Relaxed crystal structures

Fe2TiO4 (Imma), relaxed in r2SCAN+rVV10:
{"group": "Imma", "cell": {"a": 5.905, "b": 5.848, "c": 8.701}, "sites": [["Fe", "4e", 0, 0.25, 0.117], ["Fe", "4b", 0, 0, 0.5], ["Ti", "4d", 0.25, 0.25, 0.75], ["O", "8h", 0, -0.0178, 0.2545], ["O", "8i", 0.2556, 0.25, -0.0237]]}

FeScO3 (R3c), relaxed in r2SCAN+rVV10:
{"group": "R3c", "cell": {"a": 5.181, "c": 13.858}, "sites": [["Fe", "6a", 0, 0, 0], ["Sc", "6a", 0, 0, 0.2879], ["O", "18b", 0.0429, 0.3549, 0.0622]]}

FeZrO3 (R-3), relaxed in r2SCAN+rVV10:
{"group": "R-3", "cell": {"a": 5.393, "c": 13.825}, "sites": [["Fe", "6c", 0, 0, 0.3529], ["Zr", "6c", 0, 0, 0.1459], ["O", "18f", 0.3088, 0.0053, 0.2497]]}

FeTiO2 (R-3m), relaxed in r2SCAN+rVV10:
{"group": "R-3m", "cell": {"a": 2.884, "c": 16.198}, "sites": [["Fe", "3a", 0, 0, 0], ["Ti", "3b", 0, 0, 0.5], ["O", "6c", 0, 0, 0.2449]]}

TiO (Fm-3m), relaxed in r2SCAN+rVV10:
{"group": "Fm-3m", "cell": {"a": 4.277}, "sites": [["Ti", "4a", 0, 0, 0], ["O", "4b", 0.5, 0.5, 0.5]]}
